Relaxed structures from a DFT study of one Sr atom on free-standing graphene with a four-atom hole (one C and its three neighbours)

They can include metastable forms and reference structures, such as a clean host or a free molecule. Learned potentials proposed many of the starting structures, and made any amorphous part.

A slab (C68Sr), relaxed in r2SCAN+rVV10:
69
Lattice="14.7285 0 0 -7.3642 12.7552 0 0 0 14" pbc="T T F"
C 2.109 1.218 6.236
C 12.619 1.217 6.239
C 7.363 10.318 6.241
C 4.808 1.389 6.264
C 7.363 1.413 6.266
C 9.918 1.389 6.268
C 3.505 2.025 6.262
C 11.221 2.025 6.266
C -0.881 2.094 6.253
C 0.879 2.094 6.252
C 6.09 2.109 6.261
C 8.635 2.108 6.263
C -1.163 3.514 6.283
C 1.161 3.513 6.282
C 3.606 3.471 6.267
C 6.115 3.531 6.258
C 8.611 3.531 6.26
C 11.12 3.47 6.27
C -2.408 4.21 6.284
C 2.405 4.211 6.282
C 4.87 4.221 6.264
C 9.855 4.221 6.267
C -0.002 4.291 6.289
C 7.363 4.252 6.259
C -2.445 5.651 6.293
C -0.001 5.688 6.302
C 2.443 5.652 6.293
C 4.905 5.671 6.272
C 7.363 5.693 6.262
C 9.821 5.671 6.273
C -3.681 6.379 6.287
C -1.231 6.381 6.304
C 1.228 6.381 6.305
C 3.677 6.38 6.287
C 6.143 6.425 6.267
C 8.583 6.425 6.268
C -3.693 7.813 6.292
C -1.23 7.795 6.308
C 1.227 7.794 6.31
C 3.69 7.813 6.295
C 6.161 7.896 6.272
C 8.565 7.895 6.272
C -2.455 8.5 6.302
C -0.002 8.504 6.312
C 2.451 8.5 6.306
C -4.923 8.566 6.284
C 4.919 8.566 6.287
C 7.362 8.706 6.269
C -2.44 9.912 6.298
C -0.002 9.922 6.307
C 2.437 9.911 6.304
C -4.904 9.992 6.282
C 4.901 9.992 6.287
C -3.65 10.61 6.285
C -1.225 10.63 6.299
C 1.222 10.63 6.302
C 3.647 10.61 6.292
C -5.994 10.944 6.253
C 5.989 10.946 6.256
C -3.742 12.005 6.278
C -1.249 12.046 6.286
C 1.247 12.046 6.289
C 3.739 12.005 6.284
C -5.111 12.473 6.251
C 5.11 12.47 6.255
C -2.516 12.734 6.276
C 2.513 12.734 6.281
C -0.002 12.752 6.28
Sr 0.003 -0.001 7.764
